Relaxed point defects in Cu9Si (Cmmm)

Each is one defect in a periodic cell, named by the atoms that it adds and removes. Nearby atoms may have rearranged, and its site needn't be the most stable one. Unless it was free, the lattice is the bulk crystal's, which may come from another functional.

One Cu vacancy (Cu80Si9), relaxed in r2SCAN:
89
Lattice="8.7759 5.4309 0 17.5518 0 0 0 0 -10.8671" pbc="T T T"
Si 0 0 -10.856
Cu 3.531 0 -10.858
Cu 14.02 0 -10.858
Cu 7.116 0 -10.829
Cu 10.436 0 -10.829
Cu 5.268 1.803 -10.846
Cu 12.284 1.803 -10.846
Cu 14.044 3.627 -10.846
Cu 21.06 3.627 -10.846
Cu 1.744 0 -9.056
Cu 5.303 0 -9.056
Cu 12.249 0 -9.056
Cu 15.808 0 -9.056
Cu 3.499 1.815 -9.056
Cu 7.111 1.776 -9.056
Cu 10.441 1.776 -9.056
Cu 14.053 1.815 -9.056
Cu 17.552 1.81 -9.056
Cu 8.776 3.621 -9.056
Cu 12.274 3.616 -9.056
Cu 22.829 3.616 -9.056
Cu 15.887 3.655 -9.056
Cu 19.217 3.655 -9.056
Si 0 0 -7.256
Cu 3.531 0 -7.254
Cu 7.116 0 -7.282
Cu 10.436 0 -7.282
Cu 14.02 0 -7.254
Cu 5.268 1.803 -7.266
Cu 12.284 1.803 -7.266
Cu 14.044 3.627 -7.266
Cu 21.06 3.627 -7.266
Si 8.776 1.827 -7.225
Cu 15.818 1.807 -7.245
Cu 19.286 1.807 -7.245
Cu 7.042 3.624 -7.245
Cu 10.51 3.624 -7.245
Si 17.552 3.604 -7.225
Cu 1.744 0 -5.433
Cu 5.279 0 -5.447
Cu 8.776 0 -5.435
Cu 12.273 0 -5.447
Cu 15.808 0 -5.433
Cu 3.514 1.809 -5.445
Cu 7.026 1.811 -5.433
Cu 10.526 1.811 -5.433
Cu 14.038 1.809 -5.445
Cu 17.552 1.813 -5.433
Cu 8.776 3.618 -5.433
Cu 12.29 3.622 -5.445
Cu 15.802 3.62 -5.433
Cu 19.301 3.62 -5.433
Cu 22.814 3.622 -5.445
Si 0 0 -3.622
Cu 3.529 0 -3.622
Cu 7.04 0 -3.622
Cu 10.512 0 -3.622
Cu 14.022 0 -3.622
Cu 5.246 1.81 -3.622
Si 8.776 1.799 -3.622
Cu 12.305 1.81 -3.622
Cu 15.814 1.809 -3.622
Cu 19.29 1.809 -3.622
Cu 7.038 3.621 -3.622
Cu 10.514 3.621 -3.622
Cu 14.022 3.621 -3.622
Si 17.552 3.632 -3.622
Cu 21.081 3.621 -3.622
Cu 1.744 0 -1.812
Cu 5.279 0 -1.798
Cu 8.776 0 -1.81
Cu 12.273 0 -1.798
Cu 15.808 0 -1.812
Cu 3.514 1.809 -1.799
Cu 7.026 1.811 -1.812
Cu 10.526 1.811 -1.812
Cu 14.038 1.809 -1.799
Cu 17.552 1.813 -1.812
Cu 8.776 3.618 -1.812
Cu 12.29 3.622 -1.799
Cu 15.802 3.62 -1.812
Cu 19.301 3.62 -1.812
Cu 22.814 3.622 -1.799
Si 8.776 1.827 -0.02
Cu 15.818 1.807 0
Cu 19.286 1.807 0
Cu 7.042 3.624 0
Cu 10.51 3.624 0
Si 17.552 3.604 -0.02

One Si vacancy (Cu81Si8), relaxed in r2SCAN:
89
Lattice="8.7759 5.4309 0 17.5518 0 0 0 0 -10.8671" pbc="T T T"
Cu 1.75 0 -9.062
Cu 5.276 0 -9.057
Cu 8.776 0 -9.063
Cu 12.276 0 -9.057
Cu 15.802 0 -9.062
Cu 3.502 1.809 -9.06
Cu 7.039 1.816 -9.051
Cu 10.513 1.816 -9.051
Cu 14.049 1.809 -9.06
Cu 17.552 1.785 -9.08
Cu 8.776 3.646 -9.08
Cu 12.278 3.622 -9.06
Cu 15.815 3.615 -9.051
Cu 19.289 3.615 -9.051
Cu 22.825 3.622 -9.06
Si 0 0 -7.307
Cu 3.526 0 -7.236
Cu 7.044 0 -7.244
Cu 10.507 0 -7.244
Cu 14.025 0 -7.236
Cu 5.246 1.809 -7.247
Si 8.776 1.808 -7.235
Cu 12.306 1.809 -7.247
Cu 15.824 1.814 -7.248
Cu 19.28 1.814 -7.248
Cu 7.048 3.617 -7.248
Cu 10.504 3.617 -7.248
Cu 14.022 3.622 -7.247
Si 17.552 3.623 -7.235
Cu 21.082 3.622 -7.247
Cu 1.728 0 -5.434
Cu 5.272 0 -5.434
Cu 8.776 0 -5.434
Cu 12.28 0 -5.434
Cu 15.824 0 -5.434
Cu 3.501 1.81 -5.434
Cu 7.029 1.809 -5.434
Cu 10.523 1.809 -5.434
Cu 14.051 1.81 -5.434
Cu 17.552 1.803 -5.434
Cu 8.776 3.628 -5.434
Cu 12.277 3.621 -5.434
Cu 15.805 3.622 -5.434
Cu 19.299 3.622 -5.434
Cu 22.827 3.621 -5.434
Si 0 0 -3.561
Cu 3.526 0 -3.631
Cu 7.044 0 -3.623
Cu 10.507 0 -3.623
Cu 14.025 0 -3.631
Cu 5.246 1.809 -3.62
Si 8.776 1.808 -3.632
Cu 12.306 1.809 -3.62
Cu 15.824 1.814 -3.619
Cu 19.28 1.814 -3.619
Cu 7.048 3.617 -3.619
Cu 10.504 3.617 -3.619
Cu 14.022 3.622 -3.62
Si 17.552 3.623 -3.632
Cu 21.082 3.622 -3.62
Cu 1.75 0 -1.805
Cu 5.276 0 -1.81
Cu 8.776 0 -1.804
Cu 12.276 0 -1.81
Cu 15.802 0 -1.805
Cu 3.502 1.809 -1.807
Cu 7.039 1.816 -1.816
Cu 10.513 1.816 -1.816
Cu 14.049 1.809 -1.807
Cu 17.552 1.785 -1.787
Cu 8.776 3.646 -1.787
Cu 12.278 3.622 -1.807
Cu 15.815 3.615 -1.816
Cu 19.289 3.615 -1.816
Cu 22.825 3.622 -1.807
Cu 3.499 0 0
Cu 7.06 0 0
Cu 10.492 0 0
Cu 14.053 0 0
Cu 5.248 1.8 0
Cu 12.304 1.8 0
Cu 15.813 1.801 0
Cu 19.29 1.801 0
Si 8.776 1.869 0
Cu 7.037 3.63 0
Cu 10.514 3.63 0
Cu 14.024 3.631 0
Si 17.552 3.562 0
Cu 21.079 3.631 0
